Relaxed structures from a DFT study of an adlayer of SiH3 on Si-terminated IrSi(011) (axes b < a < c)

They can include metastable forms and reference structures, such as a clean host or a free molecule. Learned potentials proposed many of the starting structures, and made any amorphous part.

A slab (H3Ir48Si49), relaxed in rev-vdW-DF2 with the first 48 atoms held:
100
Lattice="13.176 0 0 -5.5698 11.9409 0 0 0 25" pbc="T T F"
Si 6.923 2.416 6
Si -0.296 2.818 6
Si 2.237 5.401 6
Si 8.194 5.803 6
Si -2.449 8.386 6
Si 3.507 8.788 6
Si 6.04 11.371 6
Si -1.179 11.774 6
Ir 0.398 0.6 6.788
Ir 4.62 2.107 6.788
Ir 8.888 3.585 6.788
Ir -0.066 5.092 6.788
Ir 4.201 6.571 6.788
Ir 8.423 8.078 6.788
Ir -0.485 9.556 6.788
Ir 3.737 11.063 6.788
Ir 6.696 0.194 7.05
Ir 10.963 1.672 7.05
Ir 2.009 3.179 7.05
Ir 6.277 4.657 7.05
Ir -2.677 6.164 7.05
Ir 1.59 7.643 7.05
Ir 5.812 9.15 7.05
Ir -3.096 10.628 7.05
Si 2.703 0.961 7.837
Si 8.66 1.364 7.837
Si 11.193 3.947 7.837
Si 3.973 4.349 7.837
Si 6.506 6.932 7.837
Si -0.713 7.334 7.837
Si 1.82 9.917 7.837
Si 7.777 10.319 7.837
Si 12.434 0.724 8.916
Si 5.215 1.126 8.916
Si 7.747 3.709 8.916
Si 0.528 4.111 8.916
Si 3.061 6.694 8.916
Si 9.018 7.096 8.916
Si -1.625 9.68 8.916
Si 4.331 10.082 8.916
Ir 10.131 0.415 9.704
Ir 1.222 1.894 9.704
Ir 5.444 3.401 9.704
Ir 9.712 4.879 9.704
Ir 0.758 6.386 9.704
Ir 5.025 7.864 9.704
Ir -3.929 9.371 9.704
Ir 0.339 10.849 9.704
Ir 7.523 1.501 9.914
Ir -1.374 2.978 9.917
Ir 2.841 4.489 9.914
Ir 7.103 5.963 9.909
Ir -1.85 7.472 9.904
Ir 6.646 10.462 9.914
Ir -2.258 11.937 9.918
Ir 2.42 8.945 9.962
Si 3.517 2.275 10.746
Si 9.509 2.651 10.745
Si -1.169 5.259 10.728
Si 7.325 8.238 10.741
Si 0.115 8.636 10.724
Si 2.626 11.243 10.743
Si -4.547 11.606 10.748
Si 4.782 5.653 10.815
Si 0.134 2.145 11.877
Si 6.156 2.509 11.871
Si 8.591 5.127 11.869
Si 1.511 5.496 11.858
Si 3.937 8.109 11.873
Si -3.207 8.49 11.877
Si -0.746 11.118 11.878
Si 5.276 11.468 11.881
Ir 6.865 0.311 12.615
Ir 11.001 1.863 12.6
Ir 2.183 3.294 12.589
Ir 6.284 4.858 12.587
Ir -2.528 6.259 12.569
Ir 5.982 9.245 12.583
Ir -3.045 10.817 12.606
Ir 1.667 7.792 12.739
Ir 4.207 1.353 12.817
Ir 8.386 2.888 12.805
Ir -0.47 4.34 12.784
Ir 8.027 7.325 12.809
Ir -0.958 8.86 12.812
Ir 3.328 10.309 12.783
Ir 7.516 11.847 12.815
Ir 3.718 5.897 13.162
Si 9.126 0.646 13.414
Si 1.882 1.072 13.432
Si 4.459 3.611 13.426
Si 10.363 4.053 13.407
Si -0.309 6.612 13.364
Si 8.242 9.611 13.403
Si 0.989 10.057 13.428
Si 5.752 7.053 13.456
H 3.394 5.564 14.818
Si 2.345 7.004 14.863
H 1.323 6.253 15.67
H 3.049 7.93 15.8

A slab (H3Ir48Si49), relaxed in rev-vdW-DF2 with the first 48 atoms held:
100
Lattice="13.176 0 0 -5.5698 11.9409 0 0 0 25" pbc="T T F"
Si 6.923 2.416 6
Si -0.296 2.818 6
Si 2.237 5.401 6
Si 8.194 5.803 6
Si -2.449 8.386 6
Si 3.507 8.788 6
Si 6.04 11.371 6
Si -1.179 11.774 6
Ir 0.398 0.6 6.788
Ir 4.62 2.107 6.788
Ir 8.888 3.585 6.788
Ir -0.066 5.092 6.788
Ir 4.201 6.571 6.788
Ir 8.423 8.078 6.788
Ir -0.485 9.556 6.788
Ir 3.737 11.063 6.788
Ir 6.696 0.194 7.05
Ir 10.963 1.672 7.05
Ir 2.009 3.179 7.05
Ir 6.277 4.657 7.05
Ir -2.677 6.164 7.05
Ir 1.59 7.643 7.05
Ir 5.812 9.15 7.05
Ir -3.096 10.628 7.05
Si 2.703 0.961 7.837
Si 8.66 1.364 7.837
Si 11.193 3.947 7.837
Si 3.973 4.349 7.837
Si 6.506 6.932 7.837
Si -0.713 7.334 7.837
Si 1.82 9.917 7.837
Si 7.777 10.319 7.837
Si 12.434 0.724 8.916
Si 5.215 1.126 8.916
Si 7.747 3.709 8.916
Si 0.528 4.111 8.916
Si 3.061 6.694 8.916
Si 9.018 7.096 8.916
Si -1.625 9.68 8.916
Si 4.331 10.082 8.916
Ir 10.131 0.415 9.704
Ir 1.222 1.894 9.704
Ir 5.444 3.401 9.704
Ir 9.712 4.879 9.704
Ir 0.758 6.386 9.704
Ir 5.025 7.864 9.704
Ir -3.929 9.371 9.704
Ir 0.339 10.849 9.704
Ir 7.529 1.505 9.91
Ir -1.383 2.976 9.948
Ir 2.843 4.493 9.924
Ir 7.115 5.965 9.915
Ir -1.849 7.472 9.912
Ir 2.428 8.95 9.92
Ir 6.65 10.462 9.949
Ir -2.269 11.927 9.909
Si 3.517 2.269 10.745
Si 9.502 2.66 10.74
Si -1.178 5.267 10.745
Si 4.831 5.635 10.744
Si 7.338 8.234 10.73
Si 0.132 8.624 10.744
Si 2.63 11.231 10.732
Si -4.57 11.619 10.79
Si 5.29 11.486 11.827
Si 0.125 2.127 11.886
Si 6.162 2.515 11.884
Si 8.62 5.139 11.883
Si 1.455 5.492 11.881
Si 3.912 8.114 11.87
Si -3.209 8.474 11.85
Si -0.776 11.103 11.868
Ir 6.846 0.293 12.574
Ir 2.165 3.27 12.597
Ir 6.32 4.845 12.608
Ir -2.523 6.277 12.61
Ir 1.611 7.831 12.597
Ir -3.092 10.852 12.573
Ir 11.036 1.815 12.738
Ir 5.896 9.268 12.687
Ir 4.21 1.351 12.807
Ir 8.412 2.886 12.811
Ir -0.484 4.339 12.79
Ir 3.698 5.866 12.799
Ir 7.99 7.343 12.819
Ir -0.997 8.864 12.804
Ir 3.308 10.32 12.799
Ir 7.497 11.798 13.166
Si 9.08 0.65 13.4
Si 4.431 3.634 13.405
Si 10.369 4.063 13.432
Si -0.264 6.618 13.417
Si 5.667 7.017 13.436
Si 8.346 9.557 13.45
Si 0.978 10.027 13.414
Si 1.903 1.085 13.484
H 12.013 1.025 14.029
Si 6.098 10.46 14.731
H 5.02 11.301 15.351
H 6.706 9.69 15.873

A slab (H3Ir48Si49), relaxed in rev-vdW-DF2 with the first 48 atoms held:
100
Lattice="13.176 0 0 -5.5698 11.9409 0 0 0 25" pbc="T T F"
Si 6.923 2.416 6
Si -0.296 2.818 6
Si 2.237 5.401 6
Si 8.194 5.803 6
Si -2.449 8.386 6
Si 3.507 8.788 6
Si 6.04 11.371 6
Si -1.179 11.774 6
Ir 0.398 0.6 6.788
Ir 4.62 2.107 6.788
Ir 8.888 3.585 6.788
Ir -0.066 5.092 6.788
Ir 4.201 6.571 6.788
Ir 8.423 8.078 6.788
Ir -0.485 9.556 6.788
Ir 3.737 11.063 6.788
Ir 6.696 0.194 7.05
Ir 10.963 1.672 7.05
Ir 2.009 3.179 7.05
Ir 6.277 4.657 7.05
Ir -2.677 6.164 7.05
Ir 1.59 7.643 7.05
Ir 5.812 9.15 7.05
Ir -3.096 10.628 7.05
Si 2.703 0.961 7.837
Si 8.66 1.364 7.837
Si 11.193 3.947 7.837
Si 3.973 4.349 7.837
Si 6.506 6.932 7.837
Si -0.713 7.334 7.837
Si 1.82 9.917 7.837
Si 7.777 10.319 7.837
Si 12.434 0.724 8.916
Si 5.215 1.126 8.916
Si 7.747 3.709 8.916
Si 0.528 4.111 8.916
Si 3.061 6.694 8.916
Si 9.018 7.096 8.916
Si -1.625 9.68 8.916
Si 4.331 10.082 8.916
Ir 10.131 0.415 9.704
Ir 1.222 1.894 9.704
Ir 5.444 3.401 9.704
Ir 9.712 4.879 9.704
Ir 0.758 6.386 9.704
Ir 5.025 7.864 9.704
Ir -3.929 9.371 9.704
Ir 0.339 10.849 9.704
Ir 7.513 1.492 9.893
Ir 2.835 4.486 9.912
Ir 7.115 5.963 9.912
Ir -1.856 7.47 9.914
Ir 2.423 8.936 9.904
Ir -2.251 11.934 9.902
Ir 11.787 2.968 9.953
Ir 6.666 10.491 9.963
Si 3.515 2.274 10.737
Si 9.483 2.649 10.709
Si -1.187 5.267 10.737
Si 4.819 5.634 10.729
Si 7.305 8.244 10.744
Si 0.129 8.62 10.738
Si 2.634 11.222 10.72
Si -4.525 11.62 10.692
Si 0.081 2.12 11.85
Si 6.132 2.469 11.87
Si 8.593 5.098 11.879
Si 1.434 5.457 11.882
Si 3.894 8.081 11.88
Si -3.256 8.43 11.882
Si -0.805 11.068 11.881
Si 5.178 11.451 11.903
Ir 6.834 0.249 12.514
Ir -3.137 10.783 12.53
Ir 2.139 3.234 12.584
Ir 6.287 4.802 12.56
Ir -2.546 6.231 12.611
Ir 1.582 7.797 12.577
Ir 5.933 9.214 12.589
Ir 4.187 1.323 12.789
Ir 10.994 1.774 12.753
Ir 8.376 2.817 12.76
Ir -0.512 4.306 12.772
Ir 3.674 5.832 12.783
Ir 7.979 7.285 12.797
Ir -1.022 8.837 12.789
Ir 3.285 10.269 12.753
Ir 7.445 11.773 12.876
Si 1.864 1.02 13.386
Si 4.404 3.603 13.403
Si 10.312 4.018 13.419
Si -0.288 6.584 13.408
Si 5.644 6.996 13.407
Si 8.192 9.549 13.439
Si 0.963 10 13.414
Si 9.003 0.593 13.682
Si 12.091 1.079 14.706
H 9.014 0.52 15.181
H -0.208 2.069 15.413
H 11.435 0.226 15.748

A slab (H3Ir48Si49), relaxed in rev-vdW-DF2 with the first 48 atoms held:
100
Lattice="13.176 0 0 -5.5698 11.9409 0 0 0 25" pbc="T T F"
Si 6.923 2.416 6
Si -0.296 2.818 6
Si 2.237 5.401 6
Si 8.194 5.803 6
Si -2.449 8.386 6
Si 3.507 8.788 6
Si 6.04 11.371 6
Si -1.179 11.774 6
Ir 0.398 0.6 6.788
Ir 4.62 2.107 6.788
Ir 8.888 3.585 6.788
Ir -0.066 5.092 6.788
Ir 4.201 6.571 6.788
Ir 8.423 8.078 6.788
Ir -0.485 9.556 6.788
Ir 3.737 11.063 6.788
Ir 6.696 0.194 7.05
Ir 10.963 1.672 7.05
Ir 2.009 3.179 7.05
Ir 6.277 4.657 7.05
Ir -2.677 6.164 7.05
Ir 1.59 7.643 7.05
Ir 5.812 9.15 7.05
Ir -3.096 10.628 7.05
Si 2.703 0.961 7.837
Si 8.66 1.364 7.837
Si 11.193 3.947 7.837
Si 3.973 4.349 7.837
Si 6.506 6.932 7.837
Si -0.713 7.334 7.837
Si 1.82 9.917 7.837
Si 7.777 10.319 7.837
Si 12.434 0.724 8.916
Si 5.215 1.126 8.916
Si 7.747 3.709 8.916
Si 0.528 4.111 8.916
Si 3.061 6.694 8.916
Si 9.018 7.096 8.916
Si -1.625 9.68 8.916
Si 4.331 10.082 8.916
Ir 10.131 0.415 9.704
Ir 1.222 1.894 9.704
Ir 5.444 3.401 9.704
Ir 9.712 4.879 9.704
Ir 0.758 6.386 9.704
Ir 5.025 7.864 9.704
Ir -3.929 9.371 9.704
Ir 0.339 10.849 9.704
Ir 7.524 1.503 9.917
Ir -1.378 2.974 9.909
Ir 2.837 4.487 9.91
Ir 7.116 5.969 9.92
Ir 2.431 8.946 9.911
Ir 6.642 10.458 9.912
Ir -2.259 11.932 9.912
Ir -1.85 7.468 9.951
Si 3.514 2.271 10.739
Si 9.505 2.65 10.734
Si -1.151 5.248 10.721
Si 4.815 5.637 10.744
Si 0.16 8.613 10.721
Si 2.627 11.229 10.745
Si -4.555 11.608 10.745
Si 7.311 8.245 10.75
Si 0.11 2.135 11.879
Si 6.134 2.494 11.883
Si 8.589 5.134 11.878
Si 1.452 5.489 11.877
Si 3.91 8.109 11.881
Si -3.257 8.477 11.855
Si -0.771 11.103 11.884
Si 5.254 11.44 11.882
Ir 6.843 0.283 12.6
Ir 10.981 1.832 12.578
Ir 2.152 3.276 12.579
Ir 6.29 4.832 12.588
Ir 1.606 7.815 12.592
Ir 5.963 9.235 12.595
Ir -3.079 10.806 12.586
Ir -2.567 6.289 12.699
Ir -1.007 8.839 12.732
Ir 4.191 1.349 12.804
Ir 8.376 2.877 12.795
Ir -0.497 4.345 12.782
Ir 3.685 5.864 12.808
Ir 7.989 7.323 12.835
Ir 3.308 10.296 12.8
Ir 7.492 11.835 12.808
Si 9.099 0.632 13.408
Si 1.861 1.058 13.416
Si 4.408 3.628 13.415
Si 10.363 4.007 13.374
Si 5.657 7.024 13.425
Si 8.214 9.608 13.427
Si 0.959 9.997 13.417
Si -0.225 6.606 13.523
Si -2.377 6.866 14.945
H -0.707 6.713 15.177
H -2.559 8.254 15.467
H -2.731 5.887 16.025

A slab (H12Ir48Si52), relaxed in rev-vdW-DF2 with the first 48 atoms held:
112
Lattice="13.176 0 0 -5.5698 11.9409 0 0 0 25" pbc="T T F"
Si 6.923 2.416 6
Si -0.296 2.818 6
Si 2.237 5.401 6
Si 8.194 5.803 6
Si -2.449 8.386 6
Si 3.507 8.788 6
Si 6.04 11.371 6
Si -1.179 11.774 6
Ir 0.398 0.6 6.788
Ir 4.62 2.107 6.788
Ir 8.888 3.585 6.788
Ir -0.066 5.092 6.788
Ir 4.201 6.571 6.788
Ir 8.423 8.078 6.788
Ir -0.485 9.556 6.788
Ir 3.737 11.063 6.788
Ir 6.696 0.194 7.05
Ir 10.963 1.672 7.05
Ir 2.009 3.179 7.05
Ir 6.277 4.657 7.05
Ir -2.677 6.164 7.05
Ir 1.59 7.643 7.05
Ir 5.812 9.15 7.05
Ir -3.096 10.628 7.05
Si 2.703 0.961 7.837
Si 8.66 1.364 7.837
Si 11.193 3.947 7.837
Si 3.973 4.349 7.837
Si 6.506 6.932 7.837
Si -0.713 7.334 7.837
Si 1.82 9.917 7.837
Si 7.777 10.319 7.837
Si 12.434 0.724 8.916
Si 5.215 1.126 8.916
Si 7.747 3.709 8.916
Si 0.528 4.111 8.916
Si 3.061 6.694 8.916
Si 9.018 7.096 8.916
Si -1.625 9.68 8.916
Si 4.331 10.082 8.916
Ir 10.131 0.415 9.704
Ir 1.222 1.894 9.704
Ir 5.444 3.401 9.704
Ir 9.712 4.879 9.704
Ir 0.758 6.386 9.704
Ir 5.025 7.864 9.704
Ir -3.929 9.371 9.704
Ir 0.339 10.849 9.704
Ir 7.529 1.497 9.91
Ir 2.843 4.483 9.91
Ir -1.844 7.468 9.91
Ir 6.646 10.453 9.91
Ir 3.301 0.005 9.978
Ir -1.385 2.99 9.979
Ir 7.104 5.975 9.979
Ir 2.418 8.961 9.979
Si 3.518 2.288 10.727
Si -1.169 5.273 10.727
Si 7.321 8.259 10.727
Si 2.634 11.244 10.727
Si 9.459 2.683 10.822
Si 4.773 5.668 10.822
Si 0.086 8.653 10.823
Si -4.601 11.638 10.822
Si 6.242 2.526 11.833
Si 1.554 5.511 11.833
Si -3.131 8.495 11.833
Si 5.358 11.481 11.833
Si 0.174 2.144 11.852
Si 8.664 5.128 11.853
Si 3.977 8.114 11.853
Si -0.709 11.099 11.853
Ir 6.891 0.334 12.588
Ir 2.205 3.319 12.587
Ir -2.482 6.305 12.588
Ir 6.008 9.29 12.587
Ir 11.075 1.825 12.71
Ir 6.388 4.809 12.712
Ir 1.702 7.795 12.71
Ir -2.985 10.78 12.709
Ir 4.237 1.349 12.776
Ir -0.45 4.335 12.776
Ir 8.04 7.32 12.776
Ir 3.354 10.305 12.776
Ir 8.474 2.931 13.173
Ir 3.787 5.916 13.172
Ir -0.899 8.902 13.173
Ir 7.59 11.886 13.173
Si 9.13 0.621 13.342
Si 4.444 3.606 13.341
Si -0.243 6.591 13.343
Si 8.247 9.576 13.342
Si 1.974 1.146 13.486
Si 10.464 4.131 13.487
Si 5.778 7.116 13.487
Si 1.091 10.102 13.488
H 8.129 2.623 14.843
H 3.442 5.606 14.842
Si 2.364 7.017 14.85
H -1.246 8.593 14.843
Si -2.322 10.004 14.85
H 7.245 11.577 14.843
Si 11.736 1.048 14.85
Si 7.051 4.032 14.852
H 10.688 0.295 15.631
H 6.005 3.278 15.633
H 1.316 6.263 15.63
H -3.371 9.252 15.63
H -0.784 1.983 15.813
H 7.707 4.968 15.815
H 3.018 7.953 15.814
H -1.667 10.941 15.812

A slab (H12Ir48Si52), relaxed in rev-vdW-DF2 with the first 48 atoms held:
112
Lattice="13.176 0 0 -5.5698 11.9409 0 0 0 25" pbc="T T F"
Si 6.923 2.416 6
Si -0.296 2.818 6
Si 2.237 5.401 6
Si 8.194 5.803 6
Si -2.449 8.386 6
Si 3.507 8.788 6
Si 6.04 11.371 6
Si -1.179 11.774 6
Ir 0.398 0.6 6.788
Ir 4.62 2.107 6.788
Ir 8.888 3.585 6.788
Ir -0.066 5.092 6.788
Ir 4.201 6.571 6.788
Ir 8.423 8.078 6.788
Ir -0.485 9.556 6.788
Ir 3.737 11.063 6.788
Ir 6.696 0.194 7.05
Ir 10.963 1.672 7.05
Ir 2.009 3.179 7.05
Ir 6.277 4.657 7.05
Ir -2.677 6.164 7.05
Ir 1.59 7.643 7.05
Ir 5.812 9.15 7.05
Ir -3.096 10.628 7.05
Si 2.703 0.961 7.837
Si 8.66 1.364 7.837
Si 11.193 3.947 7.837
Si 3.973 4.349 7.837
Si 6.506 6.932 7.837
Si -0.713 7.334 7.837
Si 1.82 9.917 7.837
Si 7.777 10.319 7.837
Si 12.434 0.724 8.916
Si 5.215 1.126 8.916
Si 7.747 3.709 8.916
Si 0.528 4.111 8.916
Si 3.061 6.694 8.916
Si 9.018 7.096 8.916
Si -1.625 9.68 8.916
Si 4.331 10.082 8.916
Ir 10.131 0.415 9.704
Ir 1.222 1.894 9.704
Ir 5.444 3.401 9.704
Ir 9.712 4.879 9.704
Ir 0.758 6.386 9.704
Ir 5.025 7.864 9.704
Ir -3.929 9.371 9.704
Ir 0.339 10.849 9.704
Ir 3.305 0.005 9.911
Ir 7.525 1.492 9.908
Ir 2.848 4.494 9.916
Ir 7.097 5.965 9.944
Ir 6.656 10.448 9.918
Ir 11.78 2.979 9.954
Ir -1.847 7.46 9.954
Ir 2.424 8.951 9.983
Si 3.522 2.274 10.723
Si -1.163 5.26 10.706
Si 0.129 8.639 10.717
Si 2.628 11.247 10.733
Si 9.439 2.697 10.822
Si 4.782 5.669 10.826
Si 7.36 8.214 10.831
Si -4.593 11.634 10.808
Si 0.149 2.162 11.845
Si 6.238 2.533 11.829
Si 8.622 5.259 11.834
Si 1.559 5.542 11.847
Si 5.329 11.457 11.826
Si 3.985 8.133 11.858
Si -3.18 8.531 11.854
Si -0.734 11.11 11.859
Ir 6.869 0.345 12.604
Ir 2.185 3.327 12.571
Ir 6.042 9.281 12.598
Ir -3.058 10.869 12.569
Ir 11.035 1.841 12.669
Ir 6.389 4.845 12.673
Ir 4.229 1.363 12.791
Ir -0.472 4.375 12.776
Ir -2.544 6.351 12.755
Ir 1.738 7.808 12.787
Ir -0.918 8.865 12.808
Ir 3.335 10.312 12.777
Ir 8.439 2.937 13.205
Ir 3.791 5.9 13.231
Ir 7.524 11.914 13.173
Si 9.103 0.625 13.342
Ir 8.055 7.395 13.268
Si 4.434 3.612 13.35
Si 10.439 4.095 13.418
Si -0.219 6.628 13.36
Si 0.999 10.083 13.447
Si 1.959 1.125 13.46
Si 5.73 7.134 13.517
Si 8.295 9.69 13.452
Si 11.682 1.084 14.826
Si 6.91 3.926 14.809
H 7.182 11.604 14.836
H 8.155 2.597 14.861
H 3.437 5.521 14.859
Si 9.792 6.828 14.904
H 7.989 6.904 14.903
Si 2.405 7.028 14.905
H 5.816 3.058 15.397
H 10.617 0.341 15.594
H 1.396 6.268 15.724
H -2.891 8.004 15.684
H -0.852 2.027 15.792
H 7.359 4.805 15.93
H 9.705 5.691 15.882
H 3.119 7.937 15.852

A slab (H12Ir48Si52), relaxed in rev-vdW-DF2 with the first 48 atoms held:
112
Lattice="13.176 0 0 -5.5698 11.9409 0 0 0 25" pbc="T T F"
Si 6.923 2.416 6
Si -0.296 2.818 6
Si 2.237 5.401 6
Si 8.194 5.803 6
Si -2.449 8.386 6
Si 3.507 8.788 6
Si 6.04 11.371 6
Si -1.179 11.774 6
Ir 0.398 0.6 6.788
Ir 4.62 2.107 6.788
Ir 8.888 3.585 6.788
Ir -0.066 5.092 6.788
Ir 4.201 6.571 6.788
Ir 8.423 8.078 6.788
Ir -0.485 9.556 6.788
Ir 3.737 11.063 6.788
Ir 6.696 0.194 7.05
Ir 10.963 1.672 7.05
Ir 2.009 3.179 7.05
Ir 6.277 4.657 7.05
Ir -2.677 6.164 7.05
Ir 1.59 7.643 7.05
Ir 5.812 9.15 7.05
Ir -3.096 10.628 7.05
Si 2.703 0.961 7.837
Si 8.66 1.364 7.837
Si 11.193 3.947 7.837
Si 3.973 4.349 7.837
Si 6.506 6.932 7.837
Si -0.713 7.334 7.837
Si 1.82 9.917 7.837
Si 7.777 10.319 7.837
Si 12.434 0.724 8.916
Si 5.215 1.126 8.916
Si 7.747 3.709 8.916
Si 0.528 4.111 8.916
Si 3.061 6.694 8.916
Si 9.018 7.096 8.916
Si -1.625 9.68 8.916
Si 4.331 10.082 8.916
Ir 10.131 0.415 9.704
Ir 1.222 1.894 9.704
Ir 5.444 3.401 9.704
Ir 9.712 4.879 9.704
Ir 0.758 6.386 9.704
Ir 5.025 7.864 9.704
Ir -3.929 9.371 9.704
Ir 0.339 10.849 9.704
Ir 7.544 1.51 9.924
Ir -1.379 2.997 9.924
Ir -1.829 7.48 9.924
Ir 2.424 8.968 9.924
Ir 2.835 4.473 9.957
Ir 7.1 5.953 9.956
Ir 6.639 10.443 9.957
Ir -2.273 11.924 9.956
Si 3.532 2.273 10.71
Si 4.812 5.654 10.71
Si 7.335 8.243 10.71
Si -4.561 11.624 10.71
Si 9.475 2.68 10.816
Si -1.135 5.242 10.817
Si 0.102 8.65 10.816
Si 2.668 11.212 10.817
Si 0.122 2.245 11.851
Si 6.227 2.552 11.851
Si 8.649 5.185 11.853
Si 1.485 5.553 11.853
Si 3.925 8.215 11.851
Si -3.146 8.523 11.85
Si -0.723 11.156 11.853
Si 5.288 11.523 11.853
Ir 6.908 0.343 12.585
Ir 11.008 1.928 12.585
Ir -2.465 6.313 12.585
Ir 1.635 7.899 12.585
Ir 4.21 1.414 12.788
Ir 2.126 3.377 12.772
Ir 6.406 4.847 12.771
Ir 3.746 5.906 12.788
Ir 8.014 7.384 12.788
Ir 5.93 9.347 12.772
Ir -2.967 10.818 12.771
Ir 7.549 11.876 12.788
Ir 8.426 2.931 13.237
Ir -0.464 4.398 13.238
Ir -0.947 8.902 13.237
Ir 3.339 10.368 13.237
Si 1.888 1.097 13.359
Si 4.441 3.668 13.359
Si 5.691 7.068 13.359
Si 8.244 9.638 13.359
Si 9.173 0.717 13.469
Si 10.389 4.139 13.469
Si -0.2 6.688 13.469
Si 1.016 10.109 13.469
H 7.984 2.547 14.838
H -0.626 3.836 14.839
H -1.389 8.517 14.838
H 3.178 9.806 14.839
Si 1.176 3.674 14.902
Si 7.077 4.112 14.902
Si 4.979 9.646 14.902
Si -2.296 10.082 14.902
H 0.968 2.451 15.754
H 6.055 3.407 15.752
H 1.671 4.743 15.821
H 7.835 5.013 15.821
H 4.772 8.423 15.755
H -3.318 9.377 15.752
H 5.474 10.716 15.82
H -1.538 10.983 15.821

A slab (H12Ir48Si52), relaxed in rev-vdW-DF2 with the first 48 atoms held:
112
Lattice="13.176 0 0 -5.5698 11.9409 0 0 0 25" pbc="T T F"
Si 6.923 2.416 6
Si -0.296 2.818 6
Si 2.237 5.401 6
Si 8.194 5.803 6
Si -2.449 8.386 6
Si 3.507 8.788 6
Si 6.04 11.371 6
Si -1.179 11.774 6
Ir 0.398 0.6 6.788
Ir 4.62 2.107 6.788
Ir 8.888 3.585 6.788
Ir -0.066 5.092 6.788
Ir 4.201 6.571 6.788
Ir 8.423 8.078 6.788
Ir -0.485 9.556 6.788
Ir 3.737 11.063 6.788
Ir 6.696 0.194 7.05
Ir 10.963 1.672 7.05
Ir 2.009 3.179 7.05
Ir 6.277 4.657 7.05
Ir -2.677 6.164 7.05
Ir 1.59 7.643 7.05
Ir 5.812 9.15 7.05
Ir -3.096 10.628 7.05
Si 2.703 0.961 7.837
Si 8.66 1.364 7.837
Si 11.193 3.947 7.837
Si 3.973 4.349 7.837
Si 6.506 6.932 7.837
Si -0.713 7.334 7.837
Si 1.82 9.917 7.837
Si 7.777 10.319 7.837
Si 12.434 0.724 8.916
Si 5.215 1.126 8.916
Si 7.747 3.709 8.916
Si 0.528 4.111 8.916
Si 3.061 6.694 8.916
Si 9.018 7.096 8.916
Si -1.625 9.68 8.916
Si 4.331 10.082 8.916
Ir 10.131 0.415 9.704
Ir 1.222 1.894 9.704
Ir 5.444 3.401 9.704
Ir 9.712 4.879 9.704
Ir 0.758 6.386 9.704
Ir 5.025 7.864 9.704
Ir -3.929 9.371 9.704
Ir 0.339 10.849 9.704
Ir 7.522 1.497 9.904
Ir 2.846 4.491 9.92
Ir 7.105 5.974 9.922
Ir -1.856 7.444 9.929
Ir 6.658 10.456 9.915
Ir 3.304 0.012 9.973
Ir -1.381 2.974 9.969
Ir 2.408 8.958 9.97
Si 3.518 2.295 10.74
Si 9.492 2.662 10.704
Si -1.158 5.262 10.716
Si 2.636 11.244 10.729
Si 4.796 5.648 10.828
Si 7.37 8.212 10.806
Si 0.074 8.655 10.835
Si -4.599 11.648 10.815
Si 8.604 5.2 11.84
Si 1.543 5.528 11.841
Si 3.957 8.12 11.84
Si -3.102 8.511 11.823
Si 5.359 11.488 11.841
Si 0.185 2.181 11.863
Si 6.194 2.558 11.856
Si -0.701 11.133 11.855
Ir 6.894 0.345 12.605
Ir 2.209 3.351 12.612
Ir 6.336 4.898 12.614
Ir 6.043 9.262 12.552
Ir -2.54 6.342 12.711
Ir 1.696 7.822 12.712
Ir -2.978 10.796 12.682
Ir 4.235 1.38 12.801
Ir 11.107 1.821 12.781
Ir 8.448 2.897 12.795
Ir -0.472 4.38 12.791
Ir 3.372 10.311 12.77
Ir 3.735 5.913 13.213
Ir -0.889 8.93 13.186
Ir 7.609 11.884 13.178
Ir 8.052 7.339 13.25
Si 9.126 0.649 13.355
Si 4.501 3.631 13.422
Si 10.399 4.051 13.356
Si -0.234 6.618 13.378
Si 8.258 9.631 13.397
Si 1.973 1.169 13.475
Si 5.716 7.1 13.468
Si 1.103 10.125 13.476
H 3.344 5.567 14.848
Si 9.595 6.387 14.85
Si -2.208 10.2 14.843
H 7.26 11.546 14.837
Si 11.805 1.058 14.897
H 7.856 6.95 14.893
Si 2.336 7.052 14.859
H -1.246 8.72 14.879
H 9.255 5.046 15.459
H 1.265 6.322 15.636
H 10.804 0.316 15.738
H -1.424 11.17 15.666
H -0.633 1.978 15.815
H 3 7.972 15.831
H -3.247 9.613 15.76
H -2.982 7.189 15.957
